Relaxed surfaces of BiCoO3 (Pnma)

Miller indices refer to the conventional cell with roughly a = 5.5 Å, b = 7.6 Å, c = 5.4 Å. A slab's termination, or an adsorbate's site, needn't be the most stable one. Unless it was free, the lattice is the bulk crystal's, which may come from another functional.

A (100) slab with H2O added as an adsorbate (16 Bi, 16 Co, 2 H and 49 O atoms), relaxed in r2SCAN+U with the first 24 atoms held:
83
Lattice="5.3891 7.9143 0 -5.3891 7.9143 0 0 0 25.0507" pbc="T T F"
O 1.565 4.065 5.987
O 1.562 11.979 5.982
O -3.718 7.759 6.096
O 1.684 7.756 6.089
Bi -2.724 9.738 6.524
Bi 2.667 9.731 6.518
Co 0.21 3.996 7.109
O -0.421 5.974 7.094
Co -5.152 7.708 7.135
Co 0.248 7.704 7.131
Co 0.21 11.907 7.106
O -0.421 13.882 7.1
O 0.67 1.94 7.308
Bi -2.596 5.599 7.299
Bi 2.798 5.601 7.301
O 0.671 9.846 7.302
O -1.579 3.633 7.7
O -1.579 11.542 7.702
O -1.627 8.511 8.071
O 3.766 8.504 8.064
O 1.186 4.276 8.799
O 1.194 12.19 8.791
O -4.414 7.775 8.961
O 0.977 7.776 8.96
Bi -0.101 1.842 9.431
Bi -0.094 9.754 9.432
O -2.316 5.972 9.579
O 3.078 5.969 9.583
Co -2.744 7.966 9.804
Co 2.642 7.968 9.806
Co 2.525 3.967 10.019
Co 2.517 11.883 10.031
O -3.23 9.901 10.142
O 2.166 9.905 10.148
Bi -0.216 5.966 10.204
Bi -0.205 13.894 10.205
O -1.194 3.819 10.842
O -1.144 8.111 10.848
O 4.244 8.114 10.843
O -1.198 11.714 10.838
O 1.501 4.103 11.731
O -3.844 7.712 11.741
O 1.564 7.728 11.746
O 1.486 12.055 11.721
O -0.522 5.93 12.431
Bi -2.915 9.841 12.362
Bi 2.495 9.822 12.382
O -0.559 13.84 12.427
Co -0.172 11.858 12.543
Co -0.172 3.949 12.553
Co -0.063 7.86 12.749
Co 5.317 7.86 12.768
O 0.368 1.942 12.991
O 0.377 9.86 12.963
Bi 2.599 6.052 13.127
Bi -2.805 6.085 13.154
O -1.709 8.056 13.638
O 3.657 8.057 13.633
O -1.497 3.66 13.783
O -1.517 11.539 13.768
O -4.356 7.313 14.484
O 1.067 7.319 14.524
O 1.092 12.203 14.838
O 1.118 4.24 14.877
Bi 0.103 10.225 15.23
Bi 0.076 2.295 15.272
O 3.361 5.948 15.254
O -2.06 5.999 15.299
O 2.269 9.872 15.394
Co -2.501 3.922 15.452
Co -2.42 8.124 15.475
Co 2.847 8.051 15.456
O -3.127 9.819 15.519
Co -2.489 11.813 15.47
Bi -0.03 14.003 16.025
Bi -0.034 6.098 16.072
O -0.984 8.058 16.541
O 4.326 8.05 16.505
O -1.175 3.807 16.598
O -1.13 11.745 16.586
O 1.925 7.741 17.577
H 2.877 7.92 17.734
H 1.437 8.504 17.906

A (100) slab with H2O added as an adsorbate (16 Bi, 16 Co, 2 H and 49 O atoms, net moment 2 μB), relaxed in r2SCAN+U with the first 24 atoms held:
83
Lattice="5.3891 7.9143 0 -5.3891 7.9143 0 0 0 25.0507" pbc="T T F"
O 1.565 4.065 5.987
O 1.562 11.979 5.982
O -3.718 7.759 6.096
O 1.684 7.756 6.089
Bi -2.724 9.738 6.524
Bi 2.667 9.731 6.518
Co 0.21 3.996 7.109
O -0.421 5.974 7.094
Co -5.152 7.708 7.135
Co 0.248 7.704 7.131
Co 0.21 11.907 7.106
O -0.421 13.882 7.1
O 0.67 1.94 7.308
Bi -2.596 5.599 7.299
Bi 2.798 5.601 7.301
O 0.671 9.846 7.302
O -1.579 3.633 7.7
O -1.579 11.542 7.702
O -1.627 8.511 8.071
O 3.766 8.504 8.064
O 1.186 4.276 8.799
O 1.194 12.19 8.791
O -4.414 7.775 8.961
O 0.977 7.776 8.96
Bi -0.119 9.744 9.423
Bi -0.045 1.856 9.452
O -2.311 5.966 9.579
O 3.076 5.982 9.575
Co -2.762 7.971 9.844
Co 2.669 7.982 9.771
Co 2.515 3.951 10.042
Co 2.54 11.869 10.002
O 2.158 9.903 10.13
Bi -0.203 5.973 10.19
O -3.23 9.905 10.153
Bi -0.202 13.86 10.162
O -1.191 3.789 10.827
O -1.176 11.753 10.808
O -1.141 8.097 10.857
O 4.236 8.139 10.857
O 1.485 4.177 11.721
O -3.817 7.707 11.735
O 1.537 7.726 11.735
O 1.511 12.034 11.711
Bi 2.436 9.812 12.347
O -0.581 5.909 12.418
O -0.507 13.868 12.396
Co -0.174 3.942 12.521
Bi -2.827 9.813 12.503
Co -0.149 11.86 12.533
Co -0.08 7.828 12.723
Co 5.334 7.892 12.712
O 0.296 9.848 12.934
O 0.405 1.958 12.951
Bi -2.83 6.012 13.128
Bi 2.678 6.049 13.078
O 3.685 8.09 13.632
O -1.751 8.012 13.671
O -1.574 11.72 13.657
O -1.467 3.552 13.796
O -4.36 7.331 14.473
O 1.061 7.324 14.488
O 1.153 12.274 14.808
O 1.069 4.317 14.922
O -3.003 9.953 15.053
Bi 0.181 2.341 15.185
O 3.396 6.025 15.233
O -1.985 5.908 15.261
Bi -0.062 10.026 15.299
Co -2.635 7.981 15.417
Co 2.812 8.073 15.394
Co -2.469 11.881 15.382
Co -2.503 3.864 15.465
O 2.161 9.769 15.52
Bi -0.04 6.182 16.038
Bi 0.074 13.883 16.016
O -0.973 8.195 16.336
O -1.122 11.7 16.519
O -1.217 3.686 16.617
O 4.028 7.896 16.828
O -3.569 7.835 16.967
H 4.191 8.658 17.394
H -2.913 7.935 17.67

A (100) slab with H2O added as an adsorbate (16 Bi, 16 Co, 2 H and 49 O atoms), relaxed in r2SCAN+U with the first 24 atoms held:
83
Lattice="5.3891 7.9143 0 -5.3891 7.9143 0 0 0 25.0507" pbc="T T F"
O 1.565 4.065 5.987
O 1.562 11.979 5.982
O -3.718 7.759 6.096
O 1.684 7.756 6.089
Bi -2.724 9.738 6.524
Bi 2.667 9.731 6.518
Co 0.21 3.996 7.109
O -0.421 5.974 7.094
Co -5.152 7.708 7.135
Co 0.248 7.704 7.131
Co 0.21 11.907 7.106
O -0.421 13.882 7.1
O 0.67 1.94 7.308
Bi -2.596 5.599 7.299
Bi 2.798 5.601 7.301
O 0.671 9.846 7.302
O -1.579 3.633 7.7
O -1.579 11.542 7.702
O -1.627 8.511 8.071
O 3.766 8.504 8.064
O 1.186 4.276 8.799
O 1.194 12.19 8.791
O -4.414 7.775 8.961
O 0.977 7.776 8.96
Bi -0.08 1.844 9.442
Bi -0.107 9.75 9.426
O -2.308 5.967 9.575
O 3.076 5.975 9.579
Co -2.755 7.963 9.809
Co 2.657 7.969 9.792
Co 2.514 3.967 10.04
Co 2.531 11.881 10.016
O 2.159 9.905 10.134
Bi -0.206 5.978 10.206
O -3.222 9.904 10.162
Bi -0.207 13.853 10.193
O -1.193 3.791 10.835
O 4.238 8.136 10.848
O -1.183 11.751 10.823
O -1.151 8.104 10.85
O 1.488 4.156 11.72
O 1.542 7.74 11.745
O 1.496 12.061 11.703
O -3.819 7.73 11.759
Bi 2.42 9.802 12.346
O -0.576 5.9 12.425
Bi -2.834 9.78 12.408
O -0.516 13.869 12.418
Co -0.163 3.944 12.508
Co -0.151 11.854 12.558
Co -0.099 7.837 12.747
Co 5.313 7.894 12.744
O 0.302 9.854 12.922
O 0.435 1.965 12.978
Bi -2.839 6.051 13.176
Bi 2.687 6.074 13.156
O 3.682 8.102 13.63
O -1.735 7.994 13.676
O -1.546 11.697 13.715
O -1.395 3.553 13.867
O -4.391 7.355 14.514
O 1.021 7.369 14.512
O 1.251 12.272 14.733
O 1.122 4.284 14.992
Bi 0.117 2.397 15.173
O -2.984 9.902 15.223
O -2.017 5.85 15.32
O 3.368 6.011 15.275
Bi -0.013 10.045 15.331
Co 2.797 8.134 15.442
Co -2.429 11.901 15.443
Co -2.56 3.902 15.493
Co -2.689 8.143 15.53
O 2.164 9.989 15.637
Bi -0.042 6.269 16.063
Bi 0.046 14.042 16.097
O -0.931 8.197 16.428
O -1.323 3.698 16.622
O -1.08 11.647 16.555
O 4.162 7.894 16.825
O -3.698 7.675 17.093
H 4.435 8.519 17.503
H -3.129 7.584 17.864

A (100) slab with H2O added as an adsorbate (16 Bi, 16 Co, 2 H and 49 O atoms), relaxed in r2SCAN+U with the first 24 atoms held:
83
Lattice="5.3891 7.9143 0 -5.3891 7.9143 0 0 0 25.0507" pbc="T T F"
O 1.565 4.065 5.987
O 1.562 11.979 5.982
O -3.718 7.759 6.096
O 1.684 7.756 6.089
Bi -2.724 9.738 6.524
Bi 2.667 9.731 6.518
Co 0.21 3.996 7.109
O -0.421 5.974 7.094
Co -5.152 7.708 7.135
Co 0.248 7.704 7.131
Co 0.21 11.907 7.106
O -0.421 13.882 7.1
O 0.67 1.94 7.308
Bi -2.596 5.599 7.299
Bi 2.798 5.601 7.301
O 0.671 9.846 7.302
O -1.579 3.633 7.7
O -1.579 11.542 7.702
O -1.627 8.511 8.071
O 3.766 8.504 8.064
O 1.186 4.276 8.799
O 1.194 12.19 8.791
O -4.414 7.775 8.961
O 0.977 7.776 8.96
Bi -0.079 1.846 9.444
Bi -0.11 9.75 9.425
O -2.313 5.966 9.576
O 3.074 5.977 9.579
Co -2.751 7.967 9.811
Co 2.65 7.971 9.799
Co 2.516 3.957 10.035
Co 2.522 11.886 10.023
O 2.157 9.908 10.143
Bi -0.207 5.968 10.199
O -3.228 9.9 10.16
Bi -0.21 13.878 10.189
O -1.199 3.795 10.838
O -1.144 8.102 10.837
O -1.186 11.745 10.819
O 4.244 8.131 10.851
O 1.48 4.163 11.713
O 1.554 7.734 11.728
O 1.5 12.05 11.726
O -3.824 7.714 11.765
O -0.565 5.907 12.42
Bi -2.856 9.792 12.434
Bi 2.423 9.815 12.351
O -0.535 13.868 12.41
Co -0.172 3.938 12.518
Co -0.165 11.857 12.542
Co -0.088 7.846 12.725
Co 5.312 7.885 12.758
O 0.308 9.86 12.923
O 0.409 1.955 12.974
Bi 2.654 6.037 13.115
Bi -2.814 6.082 13.174
O -1.724 8.031 13.626
O 3.666 8.083 13.645
O -1.558 11.701 13.707
O -1.413 3.574 13.866
O -4.397 7.323 14.501
O 1.053 7.352 14.478
O 1.128 4.282 14.932
O 1.179 12.268 14.881
Bi 0.115 2.417 15.221
O -2.961 9.873 15.215
O -1.999 6.02 15.322
O 3.345 6.029 15.268
Bi -0.028 10.058 15.332
Co 2.809 8.071 15.414
Co -2.45 11.891 15.434
Co -2.508 3.92 15.504
Co -2.658 8.094 15.551
O 2.201 9.774 15.563
Bi -0.033 6.283 16.072
Bi 0.075 13.948 16.07
O -0.872 8.244 16.437
O -1.196 3.727 16.637
O -1.125 11.661 16.569
O 4.037 7.874 16.853
O -3.712 7.652 17.086
H 4.246 8.628 17.414
H -3.194 7.59 17.895

A (100) slab with NH3 added as an adsorbate (16 Bi, 16 Co, 3 H, 1 N and 48 O atoms), relaxed in r2SCAN+U with the first 24 atoms held:
84
Lattice="5.3891 7.9143 0 -5.3891 7.9143 0 0 0 25.0507" pbc="T T F"
O 1.565 4.065 5.987
O 1.562 11.979 5.982
O -3.718 7.759 6.096
O 1.684 7.756 6.089
Bi -2.724 9.738 6.524
Bi 2.667 9.731 6.518
Co 0.21 3.996 7.109
O -0.421 5.974 7.094
Co -5.152 7.708 7.135
Co 0.248 7.704 7.131
Co 0.21 11.907 7.106
O -0.421 13.882 7.1
O 0.67 1.94 7.308
Bi -2.596 5.599 7.299
Bi 2.798 5.601 7.301
O 0.671 9.846 7.302
O -1.579 3.633 7.7
O -1.579 11.542 7.702
O -1.627 8.511 8.071
O 3.766 8.504 8.064
O 1.186 4.276 8.799
O 1.194 12.19 8.791
O -4.414 7.775 8.961
O 0.977 7.776 8.96
Bi -0.11 1.839 9.429
Bi -0.095 9.755 9.432
O -2.315 5.973 9.58
O 3.076 5.966 9.587
Co -2.744 7.971 9.795
Co 2.636 7.966 9.827
Co 2.52 3.966 10.016
Co 2.515 11.882 10.033
O -3.236 9.901 10.145
Bi -0.213 5.989 10.211
O 2.16 9.902 10.155
Bi -0.206 13.892 10.201
O -1.204 3.818 10.844
O -1.147 8.113 10.84
O 4.258 8.093 10.833
O -1.206 11.709 10.842
O 1.487 4.112 11.727
O -3.836 7.708 11.742
O 1.546 7.712 11.737
O 1.488 12.027 11.746
O -0.55 5.935 12.437
Bi -2.906 9.85 12.362
Bi 2.438 9.862 12.4
O -0.54 13.83 12.428
Co -0.183 3.95 12.543
Co -0.197 11.824 12.557
Co 5.324 7.862 12.749
Co -0.05 7.878 12.776
O 0.373 1.944 12.986
O 0.34 9.865 12.951
Bi 2.631 6.03 13.107
Bi -2.791 6.095 13.129
O 3.672 8.034 13.599
O -1.728 8.054 13.638
O -1.583 11.607 13.744
O -1.503 3.656 13.785
O -4.349 7.326 14.523
O 1.04 7.328 14.527
O 1.079 4.267 14.888
O 1.079 12.197 14.969
Bi 0.062 2.296 15.257
O -2.034 5.987 15.28
O 3.35 5.972 15.253
O 2.294 9.845 15.329
Co 2.908 8.095 15.391
Bi 0.11 10.225 15.43
Co -2.497 3.935 15.454
Co -2.452 8.126 15.464
O -3.143 9.84 15.5
Co -2.516 11.827 15.455
Bi -0.032 6.089 16.035
Bi -0.051 14.045 16.05
O 4.301 8.076 16.503
O -1.189 3.807 16.619
O -1.046 8.051 16.57
O -1.227 11.771 16.646
N 0.762 10.126 17.865
H 1.742 10.05 18.113
H 0.257 9.298 18.162
H 0.338 10.929 18.313

A (100) slab with NH3 added as an adsorbate (16 Bi, 16 Co, 3 H, 1 N and 48 O atoms, net moment 2 μB), relaxed in r2SCAN+U with the first 24 atoms held:
84
Lattice="5.3891 7.9143 0 -5.3891 7.9143 0 0 0 25.0507" pbc="T T F"
O 1.565 4.065 5.987
O 1.562 11.979 5.982
O -3.718 7.759 6.096
O 1.684 7.756 6.089
Bi -2.724 9.738 6.524
Bi 2.667 9.731 6.518
Co 0.21 3.996 7.109
O -0.421 5.974 7.094
Co -5.152 7.708 7.135
Co 0.248 7.704 7.131
Co 0.21 11.907 7.106
O -0.421 13.882 7.1
O 0.67 1.94 7.308
Bi -2.596 5.599 7.299
Bi 2.798 5.601 7.301
O 0.671 9.846 7.302
O -1.579 3.633 7.7
O -1.579 11.542 7.702
O -1.627 8.511 8.071
O 3.766 8.504 8.064
O 1.186 4.276 8.799
O 1.194 12.19 8.791
O -4.414 7.775 8.961
O 0.977 7.776 8.96
Bi -0.068 1.854 9.445
Bi -0.105 9.75 9.428
O -2.309 5.971 9.581
O 3.078 5.975 9.576
Co -2.752 7.969 9.815
Co 2.663 7.972 9.778
Co 2.507 3.966 10.045
Co 2.535 11.874 10.016
O 2.165 9.899 10.128
Bi -0.205 5.993 10.218
O -3.236 9.91 10.16
Bi -0.203 13.854 10.171
O -1.194 3.796 10.834
O 4.243 8.122 10.846
O -1.187 11.739 10.82
O -1.152 8.124 10.857
O 1.472 4.196 11.717
O 1.499 12.015 11.715
O -3.803 7.725 11.751
O 1.532 7.725 11.751
O -0.595 5.923 12.433
Bi -2.848 9.776 12.431
Bi 2.478 9.806 12.351
O -0.494 13.846 12.404
Co -0.171 3.95 12.532
Co -0.163 11.851 12.537
Co 5.311 7.877 12.713
Co -0.057 7.828 12.806
O 0.399 1.961 12.937
O 0.362 9.851 13.016
Bi -2.82 6.052 13.148
Bi 2.671 6.055 13.125
O 3.705 8.076 13.614
O -1.763 8.04 13.675
O -1.541 11.653 13.72
O -1.499 3.596 13.781
O -4.327 7.334 14.526
O 1.019 7.257 14.484
O 1.072 4.292 14.866
O 1.121 12.219 14.885
Bi 0.119 2.253 15.174
O -2.009 5.924 15.282
O 3.39 5.993 15.259
O -3.106 9.901 15.279
Bi 0.11 10.193 15.294
Co 2.749 8.033 15.433
Co -2.464 11.822 15.438
Co -2.475 3.857 15.48
Co -2.509 8.009 15.532
O 2.222 9.894 15.615
Bi -0.001 5.914 16.005
Bi 0.034 13.96 16.055
O -1.019 8.182 16.371
O -1.068 3.84 16.585
O -1.164 11.711 16.61
O 4.292 8.071 16.683
N -3.476 7.758 17.189
H 4.175 8.41 17.575
H -3.62 8.697 17.56
H -2.816 7.33 17.836

A (100) slab with NH3 added as an adsorbate (16 Bi, 16 Co, 3 H, 1 N and 48 O atoms), relaxed in r2SCAN+U with the first 24 atoms held:
84
Lattice="5.3891 7.9143 0 -5.3891 7.9143 0 0 0 25.0507" pbc="T T F"
O 1.565 4.065 5.987
O 1.562 11.979 5.982
O -3.718 7.759 6.096
O 1.684 7.756 6.089
Bi -2.724 9.738 6.524
Bi 2.667 9.731 6.518
Co 0.21 3.996 7.109
O -0.421 5.974 7.094
Co -5.152 7.708 7.135
Co 0.248 7.704 7.131
Co 0.21 11.907 7.106
O -0.421 13.882 7.1
O 0.67 1.94 7.308
Bi -2.596 5.599 7.299
Bi 2.798 5.601 7.301
O 0.671 9.846 7.302
O -1.579 3.633 7.7
O -1.579 11.542 7.702
O -1.627 8.511 8.071
O 3.766 8.504 8.064
O 1.186 4.276 8.799
O 1.194 12.19 8.791
O -4.414 7.775 8.961
O 0.977 7.776 8.96
Bi -0.083 1.845 9.441
Bi -0.106 9.752 9.426
O -2.315 5.972 9.579
O 3.071 5.972 9.58
Co -2.75 7.969 9.813
Co 2.647 7.968 9.798
Co 2.513 3.963 10.038
Co 2.524 11.883 10.02
O 2.166 9.902 10.139
Bi -0.21 5.969 10.202
O -3.234 9.903 10.159
Bi -0.215 13.88 10.191
O -1.196 3.806 10.836
O -1.144 8.119 10.848
O 4.246 8.111 10.847
O -1.191 11.731 10.826
O 1.48 4.16 11.718
O 1.552 7.722 11.735
O 1.502 12.013 11.727
O -3.818 7.72 11.755
O -0.56 5.926 12.423
Bi -2.881 9.802 12.419
Bi 2.47 9.833 12.354
O -0.518 13.844 12.414
Co -0.173 3.953 12.537
Co -0.171 11.862 12.533
Co 5.323 7.856 12.747
Co -0.091 7.852 12.752
O 0.377 1.947 12.955
O 0.362 9.849 12.979
Bi 2.58 6.092 13.122
Bi -2.813 6.079 13.17
O -1.741 8.046 13.644
O 3.684 8.057 13.638
O -1.486 3.618 13.802
O -1.503 11.598 13.75
O -4.345 7.29 14.511
O 1.042 7.304 14.46
O 1.093 4.301 14.837
O 1.13 12.17 14.88
Bi 0.101 2.336 15.201
O -2.03 5.971 15.317
O 3.341 5.987 15.278
O -3.094 9.888 15.293
Bi 0.094 10.161 15.259
Co -2.49 11.827 15.414
Co -2.481 3.904 15.491
Co 3.01 8.12 15.486
O 2.265 9.809 15.524
Co -2.53 8.065 15.56
Bi -0.001 6.114 16.011
Bi -0.041 13.92 16.024
O -0.943 8.125 16.418
O -1.132 3.817 16.608
O 4.408 8.022 16.576
O -1.175 11.717 16.582
N -3.522 8.174 17.52
H -4.534 8.31 17.558
H -3.067 9.027 17.83
H -3.264 7.448 18.179

A (100) slab (16 Bi, 16 Co and 48 O atoms), relaxed in r2SCAN+U with the first 24 atoms held:
80
Lattice="5.3891 7.9143 0 -5.3891 7.9143 0 0 0 25.0507" pbc="T T F"
O 1.565 4.065 5.987
O 1.562 11.979 5.982
O -3.718 7.759 6.096
O 1.684 7.756 6.089
Bi -2.724 9.738 6.524
Bi 2.667 9.731 6.518
Co 0.21 3.996 7.109
O -0.421 5.974 7.094
Co -5.152 7.708 7.135
Co 0.248 7.704 7.131
Co 0.21 11.907 7.106
O -0.421 13.882 7.1
O 0.67 1.94 7.308
Bi -2.596 5.599 7.299
Bi 2.798 5.601 7.301
O 0.671 9.846 7.302
O -1.579 3.633 7.7
O -1.579 11.542 7.702
O -1.627 8.511 8.071
O 3.766 8.504 8.064
O 1.186 4.276 8.799
O 1.194 12.19 8.791
O -4.414 7.775 8.961
O 0.977 7.776 8.96
Bi -0.097 1.843 9.432
Bi -0.102 9.752 9.429
O -2.316 5.971 9.582
O 3.077 5.968 9.585
Co -2.747 7.967 9.809
Co 2.642 7.964 9.806
Co 2.522 3.973 10.027
Co 2.519 11.885 10.022
O -3.23 9.903 10.142
O 2.169 9.902 10.141
Bi -0.214 5.978 10.211
Bi -0.209 13.901 10.214
O -1.199 3.812 10.846
O -1.141 8.11 10.839
O 4.251 8.103 10.839
O -1.204 11.714 10.852
O 1.494 4.111 11.733
O -3.836 7.719 11.738
O 1.556 7.719 11.738
O 1.494 12.018 11.729
O -0.532 5.928 12.435
Bi -2.906 9.85 12.365
Bi 2.483 9.848 12.364
O -0.529 13.838 12.437
Co -0.175 3.946 12.553
Co -0.173 11.857 12.556
Co -0.053 7.862 12.771
Co 5.335 7.864 12.768
O 0.381 1.946 12.992
O 0.381 9.856 12.994
Bi -2.796 6.075 13.146
Bi 2.593 6.075 13.148
O -1.721 8.053 13.617
O 3.673 8.053 13.619
O -1.509 3.638 13.78
O -1.502 11.546 13.786
O -4.319 7.325 14.51
O 1.067 7.319 14.504
O 1.112 4.284 14.873
O 1.114 12.195 14.868
Bi 0.098 2.314 15.277
O -2.03 5.975 15.273
O 3.363 5.981 15.275
Bi 0.098 10.231 15.277
Co -2.457 8.124 15.443
Co 2.941 8.127 15.445
Co -2.488 3.922 15.468
O -3.119 9.86 15.481
O 2.274 9.856 15.48
Co -2.487 11.834 15.471
Bi -0.032 6.093 16.053
Bi -0.031 14.013 16.058
O -1.019 8.07 16.479
O 4.378 8.071 16.487
O -1.136 3.847 16.592
O -1.132 11.764 16.591
